Relaxed crystal structures

RbScCr2O8 (C2/m), relaxed in r2SCAN:
{"group": "C2/m", "cell": {"a": 9.044, "b": 5.606, "c": 8.103, "beta": 94.44}, "sites": [["Rb", "2a", 0, 0, 0], ["Sc", "2c", 0, 0, 0.5], ["Cr", "4i", 0.37, 0, 0.7086], ["O", "4i", 0.2254, 0, 0.5737], ["O", "4i", 0.3202, 0, 0.8934], ["O", "8j", 0.0294, 0.2576, 0.3186]]}

Rb2O2 (Cmce), relaxed in r2SCAN:
{"group": "Cmce", "cell": {"a": 7.076, "b": 7.299, "c": 6.826}, "sites": [["Rb", "8e", 0.25, 0.338, 0.25], ["O", "8f", 0, 0.0828, 0.0655]]}

CsRbO2 (C2221), relaxed in r2SCAN:
{"group": "C222_1", "cell": {"a": 7.329, "b": 7.526, "c": 7.023}, "sites": [["Rb", "4b", 0, 0.3384, 0.25], ["Cs", "4b", 0, 0.8435, 0.25], ["O", "8c", 0.2679, 0.0801, 0.0634]]}

Cs3Rb(O2)2 (C2), relaxed in r2SCAN:
{"group": "C2", "cell": {"a": 7.452, "b": 7.619, "c": 7.12, "beta": 92.69}, "sites": [["Rb", "2a", 0, 0.338, 0], ["Cs", "2a", 0, 0.845, 0], ["Cs", "2b", 0, 0.6598, 0.5], ["Cs", "2b", 0, 0.1626, 0.5], ["O", "4c", 0.264, 0.0785, 0.8198], ["O", "4c", 0.2541, 0.921, 0.6943]]}

Cs2RbK(O2)2 (C2), relaxed in r2SCAN:
{"group": "C2", "cell": {"a": 7.265, "b": 7.468, "c": 6.945, "beta": 92.45}, "sites": [["K", "2a", 0, 0.337, 0], ["Cs", "2a", 0, 0.8437, 0], ["Rb", "2b", 0, 0.6484, 0.5], ["Cs", "2b", 0, 0.1455, 0.5], ["O", "4c", 0.2796, 0.0694, 0.8183], ["O", "4c", 0.2732, 0.9062, 0.6926]]}

Cs2RbNa(O2)2 (C2), relaxed in r2SCAN:
{"group": "C2", "cell": {"a": 7.232, "b": 7.45, "c": 6.789, "beta": 97.2}, "sites": [["Na", "2a", 0, 0.335, 0], ["Cs", "2a", 0, 0.8188, 0], ["Rb", "2b", 0, 0.5914, 0.5], ["Cs", "2b", 0, 0.0919, 0.5], ["O", "4c", 0.2975, 0.0213, 0.8236], ["O", "4c", 0.2933, 0.8488, 0.7075]]}
